Relaxed structures from a DFT study of Cl on O's site in amorphous Ga-Zn oxide (Ga:Zn = 1:5)

They can include metastable forms and reference structures, such as a clean host or a free molecule. Learned potentials proposed many of the starting structures, and made any amorphous part.

A periodic cell (ClGa12O77Zn60, charge +1), relaxed in r2SCAN:
150
Lattice="12.3414 0 0 0 12.3414 0 0 0 12.3414" pbc="T T T"
Zn 3.439 7.615 0.01
Zn 6.29 2.581 0.294
Zn 3.124 10.261 0.293
Ga 0.215 11.687 0.318
O 0.847 3.858 0.599
Zn 6.361 10.942 0.64
Zn 2.711 2.712 0.66
O 4.48 11.574 0.723
Zn 11.887 8.309 0.833
O 8.066 2.209 0.873
O 4.891 3.727 0.931
Zn 8.658 8.205 0.914
Ga 1.538 5.502 1.123
O 9.579 12.03 1.121
O 6.893 9.128 1.342
Zn 9.145 3.818 1.359
O 0.012 0.736 1.488
O 0.168 6.644 1.515
Ga 6.24 7.393 1.518
O 2.789 8.763 1.472
O 12.335 10.191 1.461
O 7.842 6.514 1.642
O 10.191 8.62 1.939
Ga 8.3 0.746 1.992
Zn 0.218 2.757 2.141
Zn 10.414 10.566 2.111
O 6.942 11.905 2.248
O 2.324 2.374 2.436
Zn 4.576 4.973 2.424
O 10.898 3.766 2.484
O 2.646 5.351 2.594
Zn 11.472 5.598 2.73
Zn 1.463 9.754 2.666
Zn 4.292 11.753 2.687
O 5.018 6.971 2.821
Zn 1.548 0.673 2.913
Zn 11.023 0.615 3.065
Zn 3.877 8.59 3.119
O 8.182 3.957 3.23
Zn 7.029 10.109 3.174
O 2.327 11.389 3.32
Zn 8.266 5.891 3.393
O 5.05 10.087 3.484
O 9.14 1.253 3.583
O 4.554 0.916 3.8
Ga 10 8.207 3.779
O 0.105 1.574 3.908
Zn 3.689 2.597 3.861
O 10.403 11.325 3.917
Zn 9.73 3.089 4
O 10.12 6.334 4.04
O 4.883 4.113 4.061
O 8.317 8.873 4.055
O 2.3 8.9 4.324
Ga 2.34 5.211 4.435
Zn 6.691 3.76 4.489
O 0.538 5.811 4.455
O 11.499 8.797 4.608
Zn 6.12 0.635 4.723
Zn 5.263 6.683 4.791
Zn 0.733 7.75 4.818
O 7.044 5.933 4.918
O 2.314 3.492 5.149
O 7.058 11.307 5.15
Zn 8.948 12.205 5.09
Zn 2.334 10.899 5.234
Zn 0.438 2.763 5.296
Zn 5.204 10.346 5.434
Zn 11.314 10.548 5.442
Zn 11.222 5.309 5.458
O 3.472 6.254 5.487
O 10.832 3.365 5.554
O 6.569 2.238 5.693
Zn 8.065 9.694 5.786
O 5.226 8.444 5.934
Zn 3.214 8.193 6.224
O 0.653 11.091 6.319
O 3.814 11.229 6.433
Ga 7.562 6.54 6.547
O 9.676 10.586 6.579
O 1.3 7.99 6.679
O 8.825 0.929 6.794
Zn 10.353 2.144 7.023
O 0.875 2.291 7.133
Zn 2.728 3.143 7.066
O 8.009 8.236 7.077
Ga 7.209 1.669 7.296
O 8.693 5.355 7.339
O 11.814 5.398 7.338
Zn 0.578 0.356 7.417
Zn 4.051 5.838 7.475
O 6.033 6.043 7.577
Zn 1.179 6.354 7.618
Zn 0.558 9.539 7.58
Zn 4.244 0.041 7.909
Zn 5.658 8.119 7.85
Zn 9.623 8.977 7.855
O 2.426 4.891 7.989
O 11.12 0.645 8.122
O 3.728 7.699 8.145
Zn 9.487 11.894 8.24
O 6.15 0.486 8.28
O 3.702 1.997 8.307
Zn 0.06 3.592 8.313
Ga 10.218 5.23 8.259
O 11.379 8.653 8.493
O 10.366 3.418 8.579
O 7.314 2.888 8.731
Zn 7.162 4.8 8.652
O 1.256 0.526 9.323
O 1.417 9.913 9.251
Zn 5.371 2.259 9.368
O 9.306 10.226 9.37
Zn 2.567 8.365 9.502
O 1.171 6.873 9.611
O 6.256 8.59 9.598
Zn 2.244 2.183 9.743
Zn 9.15 2.457 9.767
O 10.474 6.179 9.811
O 3.942 11.621 9.819
Cl 4.651 4.576 9.859
Ga 11.809 7.484 9.87
O 8.81 0.571 9.99
Zn 11.762 0.965 9.952
Ga 2.089 11.383 10.036
Zn 6.964 0.126 10.109
O 0.819 3.627 10.077
Zn 1.986 5.166 10.136
Zn 5.038 9.995 10.293
Zn 10.989 10.055 10.313
O 7.582 5.431 10.424
Zn 7.901 9.45 10.363
Zn 6.57 7.056 10.741
O 5.897 1.493 11.096
O 10.71 2.135 11.105
O 3.538 9.044 11.077
O 6.679 10.818 11.095
Ga 9.164 6.011 11.173
O 11.43 11.703 11.187
O 11.526 8.514 11.333
O 3.134 2 11.391
O 8.485 7.785 11.395
Zn 4.247 0.465 11.56
Zn 9.762 0.467 11.726
Zn 11.677 3.713 11.652
O 1.856 11.491 11.875
Zn 4.561 5.087 12.033
O 2.667 5.838 11.99
O 10.01 4.814 12.254
O 5.344 6.88 12.291

A periodic cell (ClGa12O77Zn60, charge +1), relaxed in HSE06:
150
Lattice="12.3414 0 0 0 12.3414 0 0 0 12.3414" pbc="T T T"
Zn 3.447 7.618 0.02
Zn 6.284 2.584 0.294
Zn 3.128 10.259 0.278
Ga 0.217 11.677 0.316
Zn 2.692 2.726 0.65
O 0.848 3.867 0.598
Zn 6.352 10.93 0.642
O 4.478 11.569 0.724
Zn 11.88 8.307 0.826
O 8.055 2.214 0.889
O 4.897 3.75 0.921
Zn 8.645 8.194 0.929
Ga 1.539 5.506 1.124
O 9.601 12.05 1.136
O 6.884 9.12 1.347
Zn 9.142 3.821 1.36
O 0.019 0.727 1.478
O 0.171 6.643 1.511
Ga 6.235 7.39 1.53
O 2.795 8.772 1.473
O 12.34 10.186 1.457
O 7.831 6.516 1.663
O 10.189 8.623 1.933
Ga 8.303 0.749 1.994
Zn 0.22 2.754 2.134
Zn 10.422 10.564 2.113
O 6.961 11.899 2.233
O 2.327 2.364 2.426
Zn 4.57 4.971 2.428
O 10.9 3.771 2.474
O 2.639 5.345 2.595
Zn 11.472 5.603 2.729
Zn 1.475 9.763 2.664
Zn 4.291 11.751 2.692
O 5.014 6.974 2.827
Zn 1.535 0.674 2.903
Zn 11.015 0.618 3.049
Zn 3.877 8.597 3.12
O 8.187 3.962 3.243
Zn 7.027 10.115 3.175
O 2.323 11.396 3.324
Zn 8.268 5.889 3.412
O 5.052 10.089 3.487
O 9.135 1.254 3.585
O 4.563 0.915 3.796
Zn 3.691 2.593 3.848
Ga 10.007 8.21 3.772
O 0.093 1.582 3.892
O 10.409 11.332 3.913
Zn 9.74 3.087 3.991
O 10.125 6.344 4.037
O 8.332 8.882 4.045
O 4.886 4.106 4.054
O 2.303 8.904 4.33
Ga 2.341 5.205 4.435
Zn 6.69 3.759 4.497
O 0.544 5.811 4.459
O 11.501 8.797 4.599
Zn 6.113 0.64 4.739
Zn 5.268 6.684 4.794
Zn 0.735 7.754 4.823
O 7.046 5.936 4.934
O 2.313 3.489 5.143
Zn 8.946 12.204 5.091
Zn 2.329 10.907 5.237
O 7.056 11.306 5.153
Zn 0.439 2.756 5.289
Zn 5.203 10.338 5.436
Zn 11.312 10.548 5.432
Zn 11.229 5.309 5.458
O 3.473 6.243 5.484
O 10.836 3.369 5.552
O 6.572 2.238 5.705
Zn 8.072 9.687 5.778
O 5.227 8.44 5.938
Zn 3.215 8.178 6.221
O 0.647 11.089 6.323
O 3.819 11.241 6.423
Ga 7.564 6.537 6.559
O 9.674 10.592 6.572
O 1.303 7.984 6.681
O 8.823 0.938 6.796
Zn 10.349 2.152 7.026
O 0.866 2.29 7.128
Zn 2.716 3.137 7.062
O 8.023 8.229 7.067
Ga 7.212 1.671 7.303
O 11.805 5.404 7.341
Zn 0.568 0.355 7.426
O 8.693 5.359 7.353
Zn 4.045 5.84 7.474
O 6.035 6.042 7.58
Zn 1.176 6.351 7.622
Zn 0.565 9.532 7.581
Zn 4.25 0.041 7.91
Zn 5.649 8.101 7.856
Zn 9.625 8.995 7.851
O 2.424 4.885 7.985
O 11.114 0.649 8.126
O 3.721 7.693 8.145
Zn 9.485 11.899 8.239
O 6.155 0.491 8.283
O 3.702 1.995 8.302
Zn 0.065 3.6 8.309
Ga 10.217 5.227 8.262
O 11.379 8.653 8.493
O 10.369 3.422 8.581
O 7.312 2.888 8.731
Zn 7.164 4.8 8.659
O 1.427 9.914 9.245
O 1.256 0.518 9.323
Zn 5.373 2.253 9.365
O 9.305 10.228 9.371
Zn 2.561 8.361 9.505
O 1.161 6.87 9.612
O 6.258 8.589 9.597
Zn 2.249 2.173 9.744
Zn 9.16 2.451 9.769
Cl 4.642 4.57 9.849
O 10.466 6.183 9.806
O 3.938 11.614 9.816
Ga 11.802 7.483 9.863
O 8.812 0.572 10.001
Zn 11.761 0.952 9.954
Ga 2.09 11.38 10.033
Zn 6.965 0.134 10.12
O 0.824 3.627 10.072
Zn 1.981 5.168 10.134
Zn 5.041 9.992 10.293
Zn 10.986 10.048 10.315
O 7.579 5.438 10.427
Zn 7.897 9.452 10.359
Zn 6.575 7.065 10.755
O 5.89 1.495 11.099
O 10.719 2.135 11.105
O 3.544 9.034 11.075
O 6.677 10.819 11.095
Ga 9.16 6.015 11.166
O 11.431 11.695 11.192
O 11.526 8.505 11.325
O 3.127 1.986 11.396
O 8.487 7.784 11.402
Zn 4.246 0.459 11.558
Zn 11.675 3.719 11.647
Zn 9.779 0.472 11.733
O 1.849 11.477 11.866
Zn 4.562 5.097 12.016
O 2.666 5.844 11.994
O 10 4.819 12.245
O 5.347 6.882 12.302

A periodic cell (Ga12O78Zn60), relaxed in r2SCAN:
150
Lattice="12.3414 0 0 0 12.3414 0 0 0 12.3414" pbc="T T T"
Zn 3.497 7.58 0.017
Zn 6.3 2.595 0.312
Zn 3.143 10.239 0.318
Ga 0.238 11.686 0.281
Zn 2.826 2.808 0.523
O 0.883 3.83 0.475
Zn 6.389 10.906 0.599
O 4.817 3.76 0.721
O 4.5 11.565 0.695
Zn 11.889 8.313 0.807
O 8.059 2.202 0.877
Ga 1.523 5.492 0.992
Zn 8.651 8.189 0.982
O 9.592 12.027 1.093
Zn 9.185 3.796 1.324
O 6.866 9.086 1.333
O 0.027 0.731 1.448
O 0.147 6.608 1.407
O 0.023 10.192 1.423
Ga 6.22 7.348 1.536
O 2.828 8.718 1.468
O 7.833 6.487 1.668
Ga 8.301 0.717 1.986
Zn 0.258 2.753 2.038
O 10.22 8.641 1.956
Zn 10.434 10.583 2.1
Zn 4.494 4.97 2.214
O 6.971 11.841 2.189
O 2.375 2.38 2.282
O 10.93 3.749 2.419
O 2.574 5.298 2.498
Zn 1.513 9.796 2.612
Zn 11.49 5.606 2.72
Zn 4.402 11.779 2.68
Zn 1.604 0.699 2.823
O 4.979 6.896 2.796
Zn 11.074 0.618 3.092
O 8.188 3.892 3.227
Zn 3.856 8.492 3.203
Zn 7.001 10.104 3.186
O 2.415 11.442 3.243
Zn 8.193 5.834 3.438
O 5.02 10.045 3.488
O 4.711 1.062 3.612
O 9.168 1.239 3.555
O 0.179 1.614 3.842
Zn 3.671 2.64 3.762
Ga 9.982 8.201 3.796
O 4.99 4.124 3.865
O 10.07 6.33 3.905
O 10.442 11.325 3.909
Zn 9.797 3.08 3.951
O 8.317 8.911 4.063
Ga 2.198 5.248 4.33
O 2.215 8.985 4.266
Zn 6.705 3.398 4.352
O 0.428 5.85 4.427
Zn 5.177 6.022 4.698
O 11.418 8.713 4.785
Zn 0.759 7.791 4.869
O 7.036 5.919 4.984
Zn 8.845 12.213 5.048
Zn 5.645 0.506 5.143
O 2.337 3.529 5.074
Zn 2.407 10.918 5.166
O 7.005 11.307 5.157
Zn 0.442 2.8 5.261
O 3.391 6.277 5.265
Zn 5.193 10.266 5.447
O 10.87 3.379 5.511
Zn 11.011 5.414 5.518
Zn 11.293 10.537 5.459
O 6.322 2.218 5.815
Zn 7.994 9.693 5.812
O 5.182 8.531 6.15
O 3.996 11.668 6.16
O 0.712 11.057 6.276
Zn 3.382 7.901 6.401
Ga 7.671 6.472 6.589
O 9.636 10.611 6.563
O 8.777 0.988 6.717
O 1.465 7.936 6.707
O 9.343 5.756 6.776
Zn 10.291 2.181 6.959
Zn 2.766 3.193 7.005
O 0.945 2.262 7.076
O 7.951 8.247 7.122
Zn 0.566 0.341 7.34
O 11.994 5.33 7.346
Ga 7.175 1.714 7.353
Zn 0.63 9.493 7.528
Zn 1.329 6.273 7.62
O 6.292 5.989 7.768
Zn 9.635 8.963 7.802
Zn 4.326 0.158 7.933
Zn 5.83 8.096 7.911
O 11.103 0.666 8.034
O 2.571 4.834 8.125
O 6.242 0.374 8.206
Zn 0.057 3.547 8.221
Ga 10.32 5.271 8.201
Zn 9.441 11.914 8.174
O 3.647 2.027 8.31
Zn 4.334 5.646 8.326
O 3.881 7.513 8.361
O 11.417 8.647 8.409
O 10.385 3.461 8.508
O 7.581 2.933 8.682
Zn 6.859 4.622 9.063
O 1.529 9.853 9.183
O 1.205 0.432 9.275
O 9.341 10.215 9.325
Zn 2.076 2.128 9.643
O 1.185 6.849 9.607
Zn 2.617 8.298 9.56
Zn 9.198 2.454 9.725
O 6.317 8.62 9.679
Zn 4.777 2.578 9.825
O 4.952 4.517 9.846
O 10.465 6.222 9.762
Ga 11.838 7.502 9.803
O 3.956 11.63 9.78
Zn 11.699 0.904 9.883
Zn 6.925 0.254 10.044
O 8.826 0.54 9.951
O 0.755 3.585 10.025
Ga 2.113 11.337 10
Zn 1.93 5.112 10.147
Zn 5.071 10.019 10.301
Zn 10.966 10.04 10.31
Zn 7.94 9.533 10.373
O 7.61 5.449 10.608
Zn 6.667 7.126 10.827
O 5.862 1.548 11.089
O 10.698 2.106 11.06
O 3.583 9.053 11.101
O 6.702 10.905 11.061
O 3.204 2.054 11.202
Ga 9.235 6.049 11.196
O 11.438 11.686 11.165
O 11.593 8.521 11.286
O 8.58 7.835 11.43
Zn 4.245 0.425 11.544
Zn 11.666 3.689 11.587
Zn 4.691 5.064 11.646
Zn 9.737 0.432 11.69
O 1.893 11.494 11.842
O 2.717 5.798 11.887
O 10.071 4.806 12.23
O 5.36 6.833 12.279

A periodic cell (Ga12O78Zn60), relaxed in HSE06:
150
Lattice="12.3414 0 0 0 12.3414 0 0 0 12.3414" pbc="T T T"
Zn 3.503 7.583 0.024
Zn 6.294 2.589 0.313
Zn 3.146 10.238 0.3
Ga 0.236 11.674 0.278
Zn 2.824 2.823 0.517
O 0.883 3.838 0.472
Zn 6.379 10.898 0.605
O 4.816 3.767 0.715
O 4.496 11.564 0.697
Zn 11.88 8.309 0.8
O 8.051 2.21 0.895
Ga 1.521 5.494 0.995
Zn 8.64 8.178 0.995
O 9.61 12.043 1.101
Zn 9.186 3.8 1.323
O 6.859 9.079 1.338
O 0.032 0.721 1.438
O 0.152 6.609 1.409
O 0.026 10.187 1.42
Ga 6.217 7.347 1.544
O 2.834 8.73 1.468
O 7.821 6.488 1.683
Ga 8.31 0.72 1.986
Zn 0.261 2.749 2.027
O 10.216 8.642 1.952
Zn 10.439 10.58 2.102
Zn 4.484 4.969 2.214
O 6.994 11.839 2.177
O 2.379 2.371 2.272
O 10.934 3.756 2.409
O 2.565 5.288 2.499
Zn 1.522 9.801 2.612
Zn 11.496 5.611 2.729
Zn 4.39 11.778 2.684
Zn 1.591 0.7 2.811
O 4.97 6.898 2.79
Zn 11.07 0.619 3.079
O 8.193 3.895 3.242
Zn 3.855 8.505 3.202
Zn 6.998 10.113 3.19
O 2.405 11.449 3.248
Zn 8.199 5.832 3.451
O 5.021 10.052 3.494
O 4.714 1.06 3.61
O 9.169 1.24 3.554
Zn 3.671 2.637 3.749
O 0.17 1.623 3.827
Ga 9.989 8.203 3.79
Zn 9.808 3.079 3.94
O 4.992 4.122 3.857
O 10.075 6.338 3.907
O 10.448 11.331 3.903
O 8.331 8.918 4.053
Ga 2.2 5.241 4.332
O 2.215 8.989 4.269
Zn 6.702 3.398 4.353
O 0.436 5.848 4.432
Zn 5.177 6.017 4.683
O 11.422 8.714 4.775
Zn 0.765 7.794 4.877
O 7.034 5.935 4.989
Zn 8.839 12.217 5.049
Zn 5.64 0.511 5.145
O 2.338 3.526 5.071
Zn 2.398 10.926 5.167
O 7.006 11.302 5.157
Zn 0.442 2.793 5.255
O 3.391 6.267 5.263
Zn 11.289 10.536 5.448
O 10.872 3.379 5.51
Zn 11.009 5.41 5.523
Zn 5.195 10.271 5.453
O 6.332 2.213 5.817
Zn 8.004 9.683 5.803
O 5.177 8.547 6.168
O 3.997 11.673 6.158
O 0.705 11.059 6.282
Zn 3.39 7.882 6.407
Ga 7.675 6.47 6.591
O 9.636 10.612 6.559
O 8.776 0.994 6.718
O 1.469 7.932 6.712
O 9.339 5.748 6.784
Zn 10.284 2.188 6.962
Zn 2.756 3.19 7.007
O 0.936 2.263 7.073
O 7.961 8.239 7.116
Zn 0.556 0.343 7.349
Ga 7.178 1.716 7.355
O 11.991 5.334 7.351
Zn 0.64 9.487 7.531
Zn 1.329 6.271 7.626
O 6.297 5.983 7.764
Zn 9.634 8.98 7.804
Zn 4.332 0.161 7.935
Zn 5.832 8.077 7.914
O 11.097 0.671 8.038
O 2.57 4.83 8.125
O 6.246 0.38 8.208
Zn 0.059 3.554 8.22
Ga 10.322 5.268 8.2
Zn 9.438 11.918 8.171
O 3.644 2.025 8.311
Zn 4.335 5.637 8.332
O 3.88 7.499 8.367
O 11.418 8.661 8.422
O 10.389 3.465 8.51
O 7.586 2.938 8.674
Zn 6.858 4.622 9.068
O 1.545 9.855 9.176
O 1.203 0.425 9.278
O 9.337 10.219 9.33
Zn 2.076 2.116 9.646
O 1.177 6.848 9.61
Zn 2.616 8.294 9.558
Zn 9.201 2.449 9.721
O 6.32 8.618 9.678
Zn 4.763 2.579 9.835
O 10.461 6.226 9.753
Ga 11.833 7.501 9.799
O 3.952 11.624 9.78
Zn 11.695 0.891 9.884
O 4.954 4.514 9.853
Zn 6.925 0.256 10.049
O 8.823 0.543 9.96
O 0.761 3.581 10.021
Ga 2.113 11.335 9.998
Zn 1.92 5.116 10.147
Zn 5.073 10.014 10.299
Zn 10.97 10.033 10.302
Zn 7.933 9.537 10.37
O 7.615 5.46 10.599
Zn 6.678 7.136 10.841
O 5.857 1.547 11.093
O 10.705 2.104 11.058
O 3.588 9.043 11.098
O 6.695 10.904 11.065
O 3.202 2.045 11.205
Ga 9.235 6.054 11.186
O 11.439 11.676 11.165
O 11.589 8.512 11.28
O 8.585 7.834 11.439
Zn 4.247 0.416 11.537
Zn 11.664 3.691 11.581
Zn 4.691 5.074 11.648
Zn 9.752 0.437 11.692
O 1.883 11.48 11.834
O 2.713 5.803 11.893
O 10.065 4.812 12.218
O 5.364 6.835 12.285

A periodic cell (ClGa12O77Zn60, charge -1), relaxed in r2SCAN:
150
Lattice="12.3414 0 0 0 12.3414 0 0 0 12.3414" pbc="T T T"
O 10.09 4.835 0.033
O 5.333 6.977 0.033
Zn 3.466 7.588 0.03
Zn 6.28 2.62 0.247
Zn 3.088 10.234 0.283
Ga 0.165 11.696 0.305
Zn 2.84 2.999 0.56
O 0.876 3.959 0.63
O 4.877 3.905 0.708
Zn 6.367 11.012 0.672
O 4.465 11.554 0.71
Zn 8.654 8.095 0.817
Zn 11.833 8.305 0.841
O 8.039 2.256 0.884
O 9.447 11.997 1.042
Ga 1.438 5.64 1.258
O 6.97 9.202 1.312
Zn 9.176 3.851 1.425
O 12.295 0.73 1.491
O 2.742 8.78 1.492
O 12.262 10.21 1.459
Ga 6.229 7.502 1.566
O 7.788 6.549 1.715
O 0.07 6.74 1.754
O 10.109 8.657 1.887
Ga 8.312 0.787 1.991
Zn 0.281 2.75 2.104
Zn 10.348 10.607 2.075
O 2.374 2.359 2.284
Zn 4.51 5.081 2.277
O 6.899 12.013 2.335
O 10.955 3.731 2.526
O 2.606 5.412 2.665
Zn 1.379 9.716 2.662
Zn 4.195 11.707 2.665
Zn 1.602 0.69 2.829
O 5.018 7.035 2.857
Zn 11.512 5.538 2.967
Zn 3.811 8.59 3.137
Zn 11.077 0.615 3.165
O 8.225 3.993 3.231
Zn 7.031 10.125 3.185
O 2.256 11.359 3.289
Zn 8.226 5.93 3.47
O 5.035 10.078 3.452
O 9.166 1.256 3.581
Zn 3.69 2.593 3.744
Ga 9.986 8.21 3.728
O 4.454 0.852 3.804
O 4.919 4.072 3.817
O 0.197 1.56 3.908
O 10.353 11.319 3.909
Zn 9.745 3.092 4.018
O 10.075 6.364 4.072
O 8.29 8.834 4.051
O 2.251 8.893 4.337
Zn 6.175 0.588 4.445
Zn 6.666 3.752 4.418
Ga 2.341 5.227 4.512
O 11.5 8.81 4.54
O 0.503 5.763 4.604
Zn 5.335 6.772 4.797
Zn 0.694 7.712 4.86
O 2.341 3.445 5.037
O 7.023 5.871 5.024
O 7.05 11.251 5.099
Zn 8.897 12.194 5.131
Zn 2.279 10.867 5.205
Zn 0.419 2.845 5.255
O 3.554 6.286 5.448
Zn 5.173 10.382 5.41
Zn 11.251 10.519 5.444
O 6.598 2.148 5.499
O 10.836 3.34 5.557
Zn 10.918 5.366 5.721
Zn 7.994 9.596 5.795
O 5.273 8.486 5.93
Zn 3.239 8.171 6.245
O 0.603 11.075 6.287
O 3.75 11.166 6.43
O 9.593 10.568 6.557
Ga 7.652 6.383 6.676
O 1.317 7.985 6.704
O 8.732 0.964 6.822
O 9.25 5.6 6.944
Zn 10.346 2.092 7.011
Zn 2.733 3.051 6.954
O 0.862 2.254 7.073
Ga 7.062 1.73 7.218
O 7.947 8.19 7.159
Zn 0.556 0.35 7.383
O 11.842 5.364 7.477
Zn 4.119 5.801 7.49
O 2.469 4.847 7.614
Zn 1.203 6.285 7.584
Zn 0.588 9.552 7.568
O 6.151 6.013 7.756
Zn 5.769 8.121 7.839
Zn 9.579 9.012 7.876
Zn 4.222 12.328 7.891
O 11.086 0.539 8.092
O 3.839 7.678 8.125
O 6.138 0.428 8.215
Zn 0.152 3.64 8.247
O 3.594 1.899 8.258
Zn 9.37 11.974 8.258
O 6.777 3.08 8.465
O 10.498 3.283 8.527
Ga 10.159 5.112 8.456
O 11.362 8.795 8.547
O 1.511 9.892 9.204
O 1.204 0.511 9.306
Zn 5.194 2.295 9.306
Zn 6.8 4.859 9.272
O 9.248 10.31 9.386
O 1.268 6.912 9.546
Zn 2.681 8.352 9.484
O 6.258 8.645 9.643
Zn 2.186 2.191 9.738
O 8.691 4.698 9.82
Ga 11.935 7.573 9.846
O 3.922 11.638 9.829
Zn 11.706 0.992 9.9
Zn 9.236 2.735 9.95
O 10.742 6.19 9.893
O 8.746 0.833 9.989
Cl 4.018 4.526 9.952
Ga 2.066 11.392 10.026
Zn 6.923 0.25 10.069
O 0.808 3.666 10.074
Zn 7.848 9.523 10.344
Zn 5.04 10.059 10.338
Zn 10.982 10.089 10.274
Zn 1.782 5.262 10.477
Zn 6.531 7.04 10.699
O 5.787 1.56 11.055
Ga 9.353 5.905 11.115
O 3.58 9.043 11.09
O 6.69 10.931 11.109
O 10.779 2.145 11.172
O 11.372 11.729 11.174
O 8.439 7.553 11.295
O 11.573 8.571 11.331
O 2.94 1.88 11.436
Zn 4.181 0.481 11.585
Zn 9.718 0.512 11.692
Zn 11.742 3.714 11.698
Zn 5.563 5.074 11.673
O 1.791 11.421 11.86
O 2.38 6.076 12.112

A periodic cell (ClGa12O77Zn60, charge -1), relaxed in HSE06:
150
Lattice="12.3414 0 0 0 12.3414 0 0 0 12.3414" pbc="T T T"
O 10.076 4.834 0.021
O 5.33 6.98 0.046
Zn 3.462 7.589 0.034
Zn 6.272 2.6 0.265
Zn 3.095 10.232 0.264
Ga 0.167 11.686 0.301
Zn 2.834 2.991 0.556
O 0.875 3.959 0.628
O 4.885 3.901 0.711
Zn 6.361 10.992 0.66
O 4.463 11.548 0.706
Zn 8.642 8.085 0.836
Zn 11.83 8.302 0.836
O 8.032 2.249 0.902
O 9.485 12.018 1.06
Ga 1.441 5.635 1.249
O 6.96 9.187 1.313
Zn 9.174 3.845 1.424
O 12.307 0.719 1.483
O 2.752 8.79 1.489
O 12.271 10.204 1.455
Ga 6.222 7.496 1.576
O 7.776 6.547 1.73
O 0.071 6.728 1.734
O 10.111 8.653 1.888
Ga 8.314 0.776 1.995
Zn 0.282 2.749 2.097
Zn 10.361 10.598 2.079
O 2.377 2.353 2.281
Zn 4.505 5.076 2.281
O 6.918 11.986 2.297
O 10.954 3.736 2.518
O 2.599 5.402 2.659
Zn 1.403 9.736 2.654
Zn 4.216 11.711 2.667
Zn 1.589 0.692 2.824
O 5.013 7.037 2.863
Zn 11.513 5.546 2.968
Zn 11.068 0.621 3.14
Zn 3.812 8.597 3.137
O 8.224 3.99 3.24
Zn 7.029 10.135 3.179
O 2.269 11.373 3.29
Zn 8.229 5.919 3.478
O 5.038 10.079 3.455
O 9.158 1.25 3.584
Zn 3.689 2.6 3.737
Ga 9.987 8.21 3.726
O 4.478 0.867 3.783
O 4.923 4.075 3.819
O 0.182 1.575 3.889
O 10.368 11.329 3.904
Zn 9.752 3.085 4.006
O 8.301 8.854 4.043
O 10.074 6.37 4.069
O 2.251 8.902 4.338
Zn 6.665 3.755 4.43
Zn 6.146 0.6 4.524
Ga 2.337 5.222 4.504
O 0.508 5.768 4.598
O 11.488 8.802 4.554
Zn 5.33 6.756 4.798
Zn 0.694 7.719 4.862
O 2.338 3.447 5.035
O 7.026 5.875 5.032
O 7.044 11.263 5.106
Zn 8.899 12.193 5.133
Zn 2.278 10.875 5.206
Zn 0.416 2.837 5.254
O 3.547 6.272 5.448
Zn 5.171 10.362 5.41
Zn 11.254 10.523 5.433
O 6.587 2.169 5.537
O 10.832 3.342 5.554
Zn 10.906 5.361 5.728
Zn 8.002 9.6 5.787
O 5.268 8.475 5.931
Zn 3.24 8.149 6.242
O 0.603 11.076 6.291
O 3.762 11.19 6.412
O 9.592 10.58 6.547
Ga 7.655 6.39 6.676
O 1.32 7.981 6.703
O 8.73 0.976 6.826
Zn 10.341 2.103 7.017
Zn 2.721 3.053 6.955
O 9.245 5.603 6.951
O 0.855 2.256 7.072
O 7.958 8.191 7.146
Ga 7.069 1.736 7.242
Zn 0.55 0.352 7.392
O 11.835 5.37 7.479
Zn 4.114 5.8 7.499
O 2.466 4.843 7.629
Zn 1.199 6.284 7.586
Zn 0.595 9.547 7.568
O 6.158 6.014 7.75
Zn 5.764 8.101 7.84
Zn 9.584 9.031 7.866
Zn 4.231 12.333 7.891
O 11.084 0.547 8.093
O 3.833 7.671 8.126
O 6.145 0.43 8.222
Zn 0.149 3.65 8.246
O 3.594 1.898 8.255
Zn 9.371 11.983 8.258
O 6.775 3.074 8.485
O 10.5 3.292 8.529
Ga 10.155 5.115 8.458
O 11.364 8.797 8.545
O 1.521 9.9 9.195
O 1.204 0.508 9.308
Zn 5.188 2.293 9.314
Zn 6.804 4.857 9.271
O 9.25 10.31 9.382
O 1.255 6.914 9.547
Zn 2.671 8.35 9.482
O 6.259 8.648 9.632
Zn 2.188 2.189 9.743
O 8.696 4.7 9.815
Ga 11.925 7.574 9.839
O 3.918 11.631 9.824
Zn 11.706 0.982 9.901
O 10.728 6.201 9.887
O 8.749 0.833 10.001
Zn 9.25 2.735 9.956
Cl 4.016 4.509 9.951
Ga 2.067 11.393 10.023
Zn 6.926 0.258 10.079
O 0.809 3.67 10.071
Zn 7.843 9.527 10.332
Zn 5.04 10.055 10.329
Zn 10.98 10.083 10.274
Zn 1.789 5.267 10.463
Zn 6.532 7.058 10.715
O 5.784 1.556 11.065
Ga 9.344 5.906 11.107
O 3.584 9.034 11.083
O 6.689 10.927 11.1
O 10.788 2.144 11.172
O 11.376 11.722 11.175
O 8.445 7.555 11.306
O 11.575 8.567 11.324
O 2.941 1.871 11.437
Zn 4.181 0.472 11.577
Zn 9.735 0.516 11.699
Zn 11.741 3.722 11.691
Zn 5.542 5.083 11.679
O 1.786 11.411 11.85
O 2.383 6.072 12.109
